Relaxed structures from a DFT study of Fe on Ga's site at the extrinsic stacking fault on (0001) in GaN (P63mc)

They can include metastable forms and reference structures, such as a clean host or a free molecule. Learned potentials proposed many of the starting structures, and made any amorphous part.

A guest at one site (FeGa131N132, net moment 5 μB), relaxed in r2SCAN:
264
Lattice="9.551 -5.5143 0 0 11.0286 0 0 0 28.5262" pbc="T T T"
N 4.775 -2.757 1.946
N 7.959 -2.757 1.946
N 0 0 1.946
N 3.183 0 1.946
N 6.367 0 1.946
N 1.592 2.757 1.946
N 4.775 2.757 1.946
N 7.959 2.757 1.946
N 0 5.514 1.946
N 3.183 5.514 1.946
N 6.367 5.514 1.946
N 1.592 8.271 1.946
Ga 6.367 -3.676 2.587
Ga 1.592 -0.919 2.587
Ga 4.775 -0.919 2.587
Ga 7.959 -0.919 2.587
Ga 0 1.838 2.587
Ga 3.184 1.838 2.587
Ga 6.367 1.838 2.587
Ga 1.592 4.595 2.587
Ga 4.775 4.595 2.587
Ga 7.959 4.595 2.587
Ga 0 7.352 2.587
Ga 3.183 7.352 2.587
N 6.367 -3.676 4.538
N 1.592 -0.919 4.538
N 4.775 -0.919 4.538
N 7.959 -0.919 4.538
N 0 1.838 4.538
N 3.184 1.838 4.538
N 6.367 1.838 4.538
N 1.592 4.595 4.538
N 4.775 4.595 4.538
N 7.959 4.595 4.538
N 0 7.352 4.538
N 3.184 7.352 4.538
Ga 4.775 -2.757 5.18
Ga 7.958 -2.757 5.178
Ga 0 0 5.179
Ga 3.184 0 5.178
Ga 6.367 0 5.18
Ga 1.592 2.757 5.178
Ga 4.776 2.757 5.18
Ga 7.959 2.756 5.178
Ga 0 5.514 5.18
Ga 3.183 5.514 5.18
Ga 6.367 5.515 5.178
Ga 1.591 8.271 5.178
N 4.775 -2.757 7.131
N 7.957 -2.757 7.129
N 0 0 7.13
N 3.185 0.001 7.129
N 6.367 0 7.131
N 1.593 2.758 7.129
N 4.776 2.757 7.131
N 7.959 2.755 7.129
N 0 5.513 7.131
N 3.183 5.514 7.131
N 6.366 5.515 7.129
N 1.591 8.27 7.129
Ga 6.367 -3.676 7.772
Ga 1.594 -0.92 7.768
Ga 4.775 -0.919 7.773
Ga 7.959 -0.919 7.773
Ga 0 1.841 7.768
Ga 3.184 1.838 7.772
Ga 6.367 1.838 7.773
Ga 1.592 4.595 7.773
Ga 4.775 4.595 7.773
Ga 7.957 4.594 7.768
Ga 0 7.352 7.772
Ga 3.183 7.352 7.773
N 6.367 -3.676 9.723
N 1.608 -0.928 9.718
N 4.778 -0.919 9.724
N 7.957 -0.916 9.724
N 3.184 1.838 9.724
N 6.365 1.836 9.724
N 0 1.856 9.717
N 1.593 4.598 9.724
N 4.772 4.595 9.724
N 7.943 4.586 9.717
N 3.185 7.35 9.724
N 0 7.352 9.724
Ga 4.775 -2.757 10.363
Ga 7.956 -2.755 10.364
Fe 0 0 10.361
Ga 3.187 0.001 10.364
Ga 6.367 0 10.365
Ga 1.594 2.759 10.364
Ga 4.776 2.758 10.363
Ga 7.958 2.753 10.364
Ga 0 5.513 10.363
Ga 3.183 5.514 10.365
Ga 6.364 5.515 10.364
Ga 1.592 8.268 10.364
N 4.775 -2.757 12.317
N 7.958 -2.757 12.318
N 0 0 12.332
N 3.184 0 12.318
N 6.367 0 12.318
N 1.592 2.758 12.318
N 4.775 2.757 12.317
N 7.959 2.756 12.318
N 0 5.514 12.317
N 3.183 5.514 12.318
N 6.366 5.514 12.318
N 1.592 8.27 12.318
Ga 7.957 -4.594 12.961
Ga 3.183 -1.838 12.96
Ga 6.366 -1.838 12.96
Ga 1.594 0.92 12.961
Ga 4.776 0.919 12.96
Ga 7.959 0.918 12.96
Ga 0 3.676 12.96
Ga 3.184 3.676 12.96
Ga 6.367 3.676 12.96
Ga 1.591 6.432 12.96
Ga 4.775 6.434 12.96
Ga 0 9.188 12.961
N 7.957 -4.594 14.916
N 3.183 -1.838 14.913
N 6.367 -1.838 14.914
N 1.593 0.92 14.916
N 4.776 0.919 14.914
N 7.959 0.918 14.914
N 0 3.676 14.913
N 3.184 3.676 14.914
N 6.367 3.676 14.913
N 1.591 6.433 14.914
N 4.775 6.434 14.914
N 0 9.188 14.916
Ga 6.366 -3.676 15.557
Ga 1.591 -0.919 15.555
Ga 4.775 -0.919 15.555
Ga 7.959 -0.92 15.555
Ga 0 1.838 15.555
Ga 3.185 1.839 15.557
Ga 6.368 1.838 15.555
Ga 1.592 4.595 15.555
Ga 4.776 4.595 15.555
Ga 7.959 4.595 15.555
Ga 0 7.351 15.557
Ga 3.183 7.352 15.555
N 6.367 -3.676 17.509
N 1.592 -0.919 17.508
N 4.775 -0.919 17.508
N 7.959 -0.919 17.508
N 0 1.838 17.508
N 3.184 1.838 17.509
N 6.367 1.838 17.508
N 1.592 4.595 17.508
N 4.775 4.595 17.508
N 7.959 4.595 17.508
N 0 7.352 17.509
N 3.183 7.352 17.508
Ga 4.775 -2.757 18.152
Ga 7.959 -2.757 18.152
Ga 0 0 18.152
Ga 3.183 0 18.152
Ga 6.367 0 18.152
Ga 1.592 2.757 18.152
Ga 4.776 2.757 18.152
Ga 7.959 2.757 18.152
Ga 0 5.514 18.152
Ga 3.183 5.514 18.152
Ga 6.367 5.514 18.152
Ga 1.591 8.271 18.152
N 4.775 -2.757 20.103
N 7.959 -2.757 20.103
N 0 0 20.103
N 3.183 0 20.103
N 6.367 0 20.103
N 1.591 2.757 20.103
N 4.775 2.757 20.103
N 7.959 2.757 20.103
N 0 5.514 20.103
N 3.183 5.514 20.103
N 6.367 5.514 20.103
N 1.591 8.271 20.103
Ga 6.367 -3.676 20.744
Ga 1.591 -0.919 20.744
Ga 4.775 -0.919 20.744
Ga 7.959 -0.919 20.744
Ga 0 1.838 20.744
Ga 3.183 1.838 20.744
Ga 6.367 1.838 20.744
Ga 1.592 4.595 20.744
Ga 4.775 4.595 20.744
Ga 7.959 4.595 20.744
Ga 0 7.352 20.744
Ga 3.183 7.352 20.744
N 6.367 -3.676 22.695
N 1.591 -0.919 22.695
N 4.775 -0.919 22.695
N 7.959 -0.919 22.695
N 0 1.838 22.695
N 3.183 1.838 22.695
N 6.367 1.838 22.695
N 1.591 4.595 22.695
N 4.775 4.595 22.695
N 7.959 4.595 22.695
N 0 7.352 22.695
N 3.183 7.352 22.695
Ga 4.775 -2.757 23.336
Ga 7.959 -2.757 23.336
Ga 0 0 23.336
Ga 3.183 0 23.336
Ga 6.367 0 23.336
Ga 1.591 2.757 23.336
Ga 4.775 2.757 23.336
Ga 7.959 2.757 23.336
Ga 0 5.514 23.336
Ga 3.183 5.514 23.336
Ga 6.367 5.514 23.336
Ga 1.591 8.271 23.336
N 4.775 -2.757 25.287
N 7.959 -2.757 25.287
N 0 0 25.287
N 3.183 0 25.287
N 6.367 0 25.287
N 1.591 2.757 25.287
N 4.775 2.757 25.287
N 7.959 2.757 25.287
N 0 5.514 25.287
N 3.183 5.514 25.287
N 6.367 5.514 25.287
N 1.591 8.271 25.287
Ga 6.367 -3.676 25.929
Ga 1.591 -0.919 25.929
Ga 4.775 -0.919 25.928
Ga 7.959 -0.919 25.928
Ga 0 1.838 25.929
Ga 3.183 1.838 25.929
Ga 6.367 1.838 25.928
Ga 1.591 4.595 25.929
Ga 4.775 4.595 25.928
Ga 7.959 4.595 25.929
Ga 0 7.352 25.929
Ga 3.183 7.352 25.928
N 6.367 -3.676 27.88
N 1.591 -0.919 27.88
N 4.775 -0.919 27.88
N 7.959 -0.919 27.88
N 0 1.838 27.88
N 3.183 1.838 27.88
N 6.367 1.838 27.88
N 1.591 4.595 27.88
N 4.775 4.595 27.88
N 7.959 4.595 27.88
N 0 7.352 27.88
N 3.183 7.352 27.88
Ga 4.775 -2.757 28.521
Ga 7.959 -2.757 28.521
Ga 0 0 28.521
Ga 3.183 0 28.521
Ga 6.367 0 28.521
Ga 1.591 2.757 28.521
Ga 4.775 2.757 28.521
Ga 7.959 2.757 28.521
Ga 0 5.514 28.521
Ga 3.183 5.514 28.521
Ga 6.367 5.514 28.521
Ga 1.591 8.271 28.521

A guest at one site (FeGa131N132, net moment 5 μB), relaxed in r2SCAN:
264
Lattice="9.551 -5.5143 0 0 11.0286 0 0 0 28.5262" pbc="T T T"
N 4.776 -2.758 1.946
N 7.96 -2.758 1.946
N 0 0 1.946
N 3.184 0 1.946
N 6.368 0 1.946
N 1.592 2.757 1.946
N 4.776 2.757 1.946
N 7.959 2.757 1.946
N 0 5.514 1.946
N 3.184 5.514 1.946
N 6.368 5.514 1.946
N 1.592 8.271 1.946
Ga 6.368 -3.677 2.587
Ga 1.592 -0.919 2.587
Ga 4.776 -0.919 2.587
Ga 7.96 -0.919 2.587
Ga 0 1.838 2.587
Ga 3.184 1.838 2.587
Ga 6.368 1.838 2.587
Ga 1.592 4.595 2.587
Ga 4.776 4.595 2.587
Ga 7.96 4.595 2.587
Ga 0 7.352 2.587
Ga 3.184 7.352 2.587
N 6.368 -3.677 4.538
N 1.592 -0.919 4.538
N 4.776 -0.919 4.538
N 7.96 -0.919 4.538
N 0 1.838 4.538
N 3.184 1.838 4.538
N 6.368 1.838 4.538
N 1.592 4.595 4.538
N 4.776 4.595 4.538
N 7.96 4.595 4.538
N 0 7.352 4.538
N 3.184 7.352 4.538
Ga 4.776 -2.758 5.179
Ga 7.96 -2.758 5.179
Ga 0 0 5.179
Ga 3.184 0 5.179
Ga 6.368 0 5.179
Ga 1.592 2.757 5.179
Ga 4.776 2.757 5.179
Ga 7.959 2.757 5.179
Ga 0 5.514 5.179
Ga 3.184 5.514 5.179
Ga 6.368 5.514 5.179
Ga 1.592 8.271 5.179
N 4.776 -2.758 7.13
N 7.96 -2.758 7.13
N 0 0 7.13
N 3.184 -0.001 7.13
N 6.368 0 7.13
N 1.592 2.757 7.13
N 4.776 2.757 7.13
N 7.959 2.757 7.13
N 0 5.514 7.13
N 3.184 5.514 7.13
N 6.368 5.514 7.13
N 1.592 8.271 7.13
Ga 6.368 -3.677 7.771
Ga 1.592 -0.919 7.771
Ga 4.776 -0.919 7.772
Ga 7.959 -0.919 7.772
Ga 0 1.838 7.771
Ga 3.184 1.838 7.771
Ga 6.368 1.838 7.772
Ga 1.592 4.595 7.772
Ga 4.776 4.595 7.772
Ga 7.96 4.595 7.771
Ga 0 7.352 7.771
Ga 3.184 7.352 7.772
N 6.368 -3.677 9.723
N 1.592 -0.919 9.723
N 4.776 -0.92 9.723
N 7.96 -0.919 9.723
N 0 1.838 9.723
N 3.184 1.838 9.723
N 6.368 1.838 9.723
N 1.592 4.595 9.723
N 4.776 4.595 9.723
N 7.96 4.595 9.723
N 0 7.352 9.723
N 3.184 7.352 9.723
Ga 4.776 -2.758 10.362
Ga 7.959 -2.758 10.362
Ga 0 0 10.362
Ga 3.184 0 10.362
Ga 6.368 0 10.363
Ga 1.592 2.757 10.362
Ga 4.776 2.757 10.362
Ga 7.96 2.757 10.362
Ga 0 5.514 10.362
Ga 3.184 5.514 10.363
Ga 6.368 5.514 10.362
Ga 1.592 8.271 10.362
N 4.777 -2.758 12.315
N 7.96 -2.758 12.315
N 0 0 12.316
N 3.184 -0.001 12.315
N 6.368 0 12.316
N 1.592 2.757 12.315
N 4.775 2.756 12.315
N 7.959 2.757 12.315
N 0 5.515 12.315
N 3.184 5.514 12.316
N 6.368 5.514 12.315
N 1.592 8.271 12.315
Ga 7.959 -4.596 12.957
Ga 3.185 -1.839 12.957
Ga 6.368 -1.839 12.958
Ga 1.592 0.919 12.958
Ga 4.776 0.918 12.958
Ga 7.959 0.919 12.958
Ga 0 3.676 12.957
Ga 3.184 3.676 12.958
Ga 6.367 3.675 12.957
Ga 1.592 6.433 12.958
Ga 4.776 6.433 12.958
Ga 0 9.19 12.957
N 7.959 -4.596 14.911
N 3.186 -1.84 14.909
N 6.368 -1.839 14.912
N 1.592 0.919 14.911
N 4.776 0.918 14.912
N 7.959 0.919 14.912
N 0 3.678 14.909
N 3.184 3.676 14.912
N 6.366 3.675 14.909
N 1.592 6.433 14.912
N 4.776 6.433 14.912
N 0 9.19 14.911
Ga 6.368 -3.677 15.554
Ga 1.593 -0.92 15.551
Ga 4.776 -0.92 15.554
Ga 7.96 -0.919 15.554
Ga 0 1.838 15.551
Ga 3.184 1.838 15.554
Ga 6.367 1.838 15.554
Ga 1.592 4.595 15.554
Ga 4.776 4.594 15.554
Ga 7.959 4.594 15.551
Ga 0 7.352 15.554
Ga 3.184 7.352 15.554
N 6.367 -3.676 17.507
N 1.606 -0.928 17.502
N 4.779 -0.92 17.507
N 7.958 -0.917 17.507
N 3.185 1.838 17.507
N 6.366 1.835 17.507
N 0 1.853 17.502
N 1.593 4.597 17.507
N 4.773 4.594 17.507
N 7.946 4.587 17.502
N 3.186 7.35 17.507
N 0 7.351 17.507
Ga 4.775 -2.757 18.151
Ga 7.957 -2.756 18.151
Fe 0 -0.001 18.152
Ga 3.187 0 18.151
Ga 6.368 -0.001 18.152
Ga 1.594 2.759 18.151
Ga 4.776 2.757 18.151
Ga 7.959 2.754 18.151
Ga 0 5.513 18.151
Ga 3.184 5.514 18.152
Ga 6.365 5.515 18.151
Ga 1.593 8.268 18.151
N 4.776 -2.758 20.103
N 7.959 -2.757 20.103
N 0 0 20.117
N 3.185 -0.001 20.103
N 6.368 -0.001 20.103
N 1.592 2.758 20.103
N 4.775 2.756 20.103
N 7.959 2.756 20.103
N 0 5.514 20.103
N 3.184 5.514 20.103
N 6.367 5.513 20.103
N 1.593 8.27 20.103
Ga 6.368 -3.677 20.744
Ga 1.595 -0.921 20.745
Ga 4.776 -0.92 20.744
Ga 7.96 -0.919 20.744
Ga 0 1.841 20.745
Ga 3.184 1.837 20.744
Ga 6.367 1.837 20.744
Ga 1.592 4.596 20.744
Ga 4.775 4.594 20.744
Ga 7.956 4.593 20.745
Ga 0 7.352 20.744
Ga 3.185 7.351 20.744
N 6.368 -3.677 22.695
N 1.594 -0.921 22.697
N 4.776 -0.92 22.695
N 7.959 -0.919 22.695
N 0 1.84 22.697
N 3.184 1.838 22.695
N 6.367 1.837 22.695
N 1.592 4.595 22.695
N 4.776 4.595 22.695
N 7.958 4.594 22.697
N 0 7.352 22.695
N 3.184 7.352 22.695
Ga 4.776 -2.758 23.336
Ga 7.959 -2.757 23.337
Ga 0 0 23.333
Ga 3.185 0 23.337
Ga 6.368 -0.001 23.336
Ga 1.593 2.757 23.337
Ga 4.776 2.757 23.336
Ga 7.959 2.756 23.337
Ga 0 5.514 23.336
Ga 3.184 5.514 23.336
Ga 6.367 5.514 23.337
Ga 1.592 8.27 23.337
N 4.776 -2.758 25.288
N 7.959 -2.757 25.288
N 0 0 25.286
N 3.184 0 25.288
N 6.368 0 25.288
N 1.592 2.757 25.288
N 4.776 2.757 25.288
N 7.96 2.756 25.288
N 0 5.514 25.288
N 3.184 5.514 25.288
N 6.367 5.514 25.288
N 1.592 8.271 25.288
Ga 6.368 -3.677 25.929
Ga 1.592 -0.919 25.928
Ga 4.776 -0.92 25.929
Ga 7.96 -0.919 25.929
Ga 0 1.837 25.928
Ga 3.184 1.838 25.929
Ga 6.368 1.838 25.929
Ga 1.592 4.595 25.929
Ga 4.776 4.595 25.929
Ga 7.96 4.595 25.928
Ga 0 7.352 25.929
Ga 3.184 7.352 25.929
N 6.368 -3.677 27.88
N 1.592 -0.919 27.879
N 4.776 -0.919 27.88
N 7.96 -0.919 27.88
N 0 1.838 27.88
N 3.184 1.838 27.88
N 6.368 1.838 27.88
N 1.592 4.595 27.88
N 4.776 4.595 27.88
N 7.96 4.595 27.88
N 0 7.352 27.88
N 3.184 7.352 27.88
Ga 4.776 -2.758 28.521
Ga 7.96 -2.758 28.521
Ga 0 0 28.521
Ga 3.184 0 28.521
Ga 6.368 0 28.521
Ga 1.592 2.757 28.521
Ga 4.776 2.757 28.521
Ga 7.96 2.757 28.521
Ga 0 5.514 28.521
Ga 3.184 5.514 28.521
Ga 6.368 5.514 28.521
Ga 1.592 8.271 28.521

A guest at one site (FeGa131N132, net moment 5 μB), relaxed in r2SCAN:
264
Lattice="9.551 -5.5143 0 0 11.0286 0 0 0 28.5262" pbc="T T T"
N 4.777 -2.757 1.946
N 7.96 -2.756 1.947
N 3.186 0 1.947
N 6.368 0 1.947
N 1.593 2.758 1.947
N 4.776 2.757 1.946
N 7.959 2.756 1.947
N 0.001 5.514 1.946
N 3.184 5.514 1.947
N 6.367 5.514 1.947
N 1.593 8.27 1.947
N 0.001 0 1.958
Ga 6.368 -3.676 2.588
Ga 1.596 -0.921 2.589
Ga 4.777 -0.92 2.588
Ga 7.96 -0.918 2.588
Ga 0.001 1.841 2.589
Ga 3.184 1.838 2.588
Ga 6.367 1.838 2.588
Ga 1.592 4.596 2.588
Ga 4.776 4.595 2.588
Ga 7.957 4.593 2.589
Ga 0.001 7.353 2.588
Ga 3.185 7.352 2.588
N 6.368 -3.676 4.539
N 1.594 -0.92 4.541
N 4.777 -0.919 4.539
N 7.96 -0.919 4.539
N 0.001 1.84 4.541
N 3.184 1.838 4.539
N 6.368 1.838 4.539
N 1.593 4.596 4.539
N 4.776 4.595 4.539
N 7.958 4.594 4.541
N 0.001 7.352 4.539
N 3.185 7.352 4.539
Ga 4.776 -2.757 5.18
Ga 7.959 -2.757 5.181
Ga 0.001 0 5.177
Ga 3.185 0 5.181
Ga 6.368 0 5.181
Ga 1.593 2.758 5.181
Ga 4.776 2.757 5.181
Ga 7.96 2.756 5.181
Ga 0.001 5.514 5.181
Ga 3.184 5.514 5.181
Ga 6.367 5.514 5.181
Ga 1.593 8.271 5.181
N 4.776 -2.757 7.132
N 7.96 -2.757 7.132
N 0.001 0 7.13
N 3.185 0 7.132
N 6.368 0 7.132
N 1.593 2.757 7.132
N 4.776 2.757 7.132
N 7.96 2.757 7.132
N 0.001 5.514 7.132
N 3.184 5.514 7.132
N 6.368 5.514 7.132
N 1.593 8.271 7.132
Ga 6.368 -3.676 7.773
Ga 1.592 -0.919 7.772
Ga 4.776 -0.919 7.773
Ga 7.96 -0.919 7.773
Ga 0.001 1.838 7.772
Ga 3.185 1.838 7.773
Ga 6.368 1.838 7.773
Ga 1.593 4.595 7.773
Ga 4.776 4.595 7.773
Ga 7.96 4.595 7.772
Ga 0.001 7.352 7.773
Ga 3.184 7.352 7.773
N 6.368 -3.676 9.724
N 1.593 -0.919 9.724
N 4.776 -0.919 9.724
N 7.96 -0.919 9.724
N 0.001 1.838 9.724
N 3.184 1.838 9.724
N 6.368 1.838 9.724
N 1.593 4.595 9.724
N 4.776 4.595 9.724
N 7.96 4.595 9.724
N 0.001 7.352 9.724
N 3.184 7.352 9.724
Ga 4.776 -2.757 10.364
Ga 7.96 -2.757 10.363
Ga 0.001 0 10.363
Ga 3.184 0 10.363
Ga 6.368 0 10.364
Ga 1.592 2.757 10.363
Ga 4.776 2.757 10.364
Ga 7.96 2.757 10.363
Ga 0.001 5.514 10.364
Ga 3.184 5.514 10.364
Ga 6.368 5.514 10.363
Ga 1.593 8.272 10.363
N 4.776 -2.757 12.317
N 7.96 -2.757 12.317
N 0.001 0 12.317
N 3.184 0 12.317
N 6.368 0 12.317
N 1.592 2.757 12.317
N 4.776 2.757 12.317
N 7.96 2.757 12.317
N 0.001 5.514 12.317
N 3.184 5.514 12.317
N 6.368 5.514 12.317
N 1.593 8.271 12.317
Ga 7.96 -4.595 12.959
Ga 3.184 -1.838 12.959
Ga 6.368 -1.838 12.959
Ga 1.592 0.919 12.959
Ga 4.776 0.919 12.959
Ga 7.96 0.919 12.959
Ga 0.001 3.676 12.959
Ga 3.184 3.676 12.959
Ga 6.368 3.676 12.959
Ga 1.592 6.433 12.959
Ga 4.776 6.433 12.959
Ga 0.001 9.191 12.959
N 7.96 -4.595 14.912
N 3.184 -1.838 14.912
N 6.368 -1.838 14.912
N 1.592 0.919 14.912
N 4.776 0.919 14.912
N 7.96 0.919 14.912
N 0.001 3.676 14.912
N 3.184 3.676 14.912
N 6.368 3.676 14.912
N 1.592 6.433 14.912
N 4.776 6.433 14.912
N 0.001 9.191 14.912
Ga 6.368 -3.676 15.554
Ga 1.592 -0.919 15.554
Ga 4.776 -0.919 15.554
Ga 7.96 -0.919 15.554
Ga 0.001 1.838 15.554
Ga 3.184 1.838 15.554
Ga 6.368 1.838 15.554
Ga 1.592 4.595 15.554
Ga 4.776 4.595 15.554
Ga 7.96 4.595 15.554
Ga 0.001 7.352 15.554
Ga 3.184 7.352 15.554
N 6.368 -3.676 17.507
N 1.592 -0.919 17.507
N 4.776 -0.919 17.507
N 7.96 -0.919 17.507
N 0.001 1.838 17.507
N 3.184 1.838 17.507
N 6.368 1.838 17.507
N 1.592 4.595 17.507
N 4.776 4.595 17.507
N 7.96 4.595 17.507
N 0.001 7.352 17.507
N 3.184 7.352 17.507
Ga 4.776 -2.757 18.151
Ga 7.96 -2.757 18.151
Ga 0.001 0 18.151
Ga 3.184 0 18.151
Ga 6.368 0 18.151
Ga 1.592 2.757 18.151
Ga 4.776 2.757 18.151
Ga 7.96 2.757 18.151
Ga 0 5.514 18.151
Ga 3.184 5.514 18.151
Ga 6.368 5.514 18.151
Ga 1.592 8.271 18.151
N 4.776 -2.757 20.102
N 7.96 -2.757 20.102
N 0.001 0 20.102
N 3.184 0 20.102
N 6.368 0 20.102
N 1.592 2.757 20.102
N 4.776 2.757 20.102
N 7.96 2.757 20.102
N 0 5.514 20.102
N 3.184 5.514 20.102
N 6.368 5.514 20.102
N 1.592 8.271 20.102
Ga 6.368 -3.676 20.742
Ga 1.592 -0.919 20.743
Ga 4.776 -0.919 20.743
Ga 7.96 -0.919 20.743
Ga 0.001 1.838 20.743
Ga 3.184 1.838 20.742
Ga 6.368 1.838 20.743
Ga 1.592 4.595 20.743
Ga 4.776 4.595 20.743
Ga 7.96 4.595 20.743
Ga 0.001 7.352 20.742
Ga 3.184 7.352 20.743
N 6.368 -3.676 22.693
N 1.593 -0.919 22.694
N 4.776 -0.919 22.694
N 7.96 -0.919 22.694
N 0.001 1.838 22.694
N 3.185 1.838 22.693
N 6.368 1.838 22.694
N 1.592 4.595 22.694
N 4.776 4.595 22.694
N 7.96 4.595 22.694
N 0.001 7.352 22.693
N 3.184 7.352 22.694
Ga 4.776 -2.757 23.336
Ga 7.959 -2.757 23.334
Ga 0.001 0 23.335
Ga 3.185 0 23.334
Ga 6.368 0 23.336
Ga 1.593 2.757 23.334
Ga 4.776 2.757 23.336
Ga 7.96 2.756 23.334
Ga 0.001 5.514 23.336
Ga 3.184 5.514 23.336
Ga 6.367 5.515 23.334
Ga 1.592 8.271 23.334
N 4.776 -2.757 25.287
N 7.958 -2.757 25.285
N 0.001 0 25.287
N 3.186 0.001 25.285
N 6.368 0 25.286
N 1.594 2.758 25.285
N 4.777 2.757 25.287
N 7.96 2.755 25.285
N 0.001 5.513 25.287
N 3.184 5.514 25.287
N 6.367 5.515 25.285
N 1.592 8.27 25.285
Ga 6.368 -3.676 25.928
Ga 1.595 -0.92 25.925
Ga 4.776 -0.919 25.929
Ga 7.96 -0.919 25.929
Ga 0.001 1.841 25.925
Ga 3.185 1.838 25.928
Ga 6.368 1.838 25.929
Ga 1.593 4.595 25.928
Ga 4.776 4.595 25.928
Ga 7.957 4.594 25.925
Ga 0.001 7.352 25.928
Ga 3.184 7.352 25.929
N 6.368 -3.676 27.879
N 1.61 -0.929 27.873
N 4.78 -0.919 27.88
N 7.958 -0.916 27.88
N 3.185 1.838 27.879
N 6.366 1.835 27.88
N 0.001 1.857 27.873
N 1.594 4.598 27.88
N 4.773 4.595 27.88
N 7.943 4.585 27.873
N 3.186 7.349 27.88
N 0.001 7.352 27.879
Ga 4.776 -2.757 28.521
Ga 7.957 -2.754 28.521
Fe 0.001 0 28.519
Ga 3.188 0.001 28.522
Ga 6.368 0 28.522
Ga 1.595 2.76 28.521
Ga 4.777 2.758 28.521
Ga 7.959 2.753 28.521
Ga 0.001 5.513 28.521
Ga 3.184 5.514 28.522
Ga 6.364 5.515 28.522
Ga 1.594 8.268 28.522
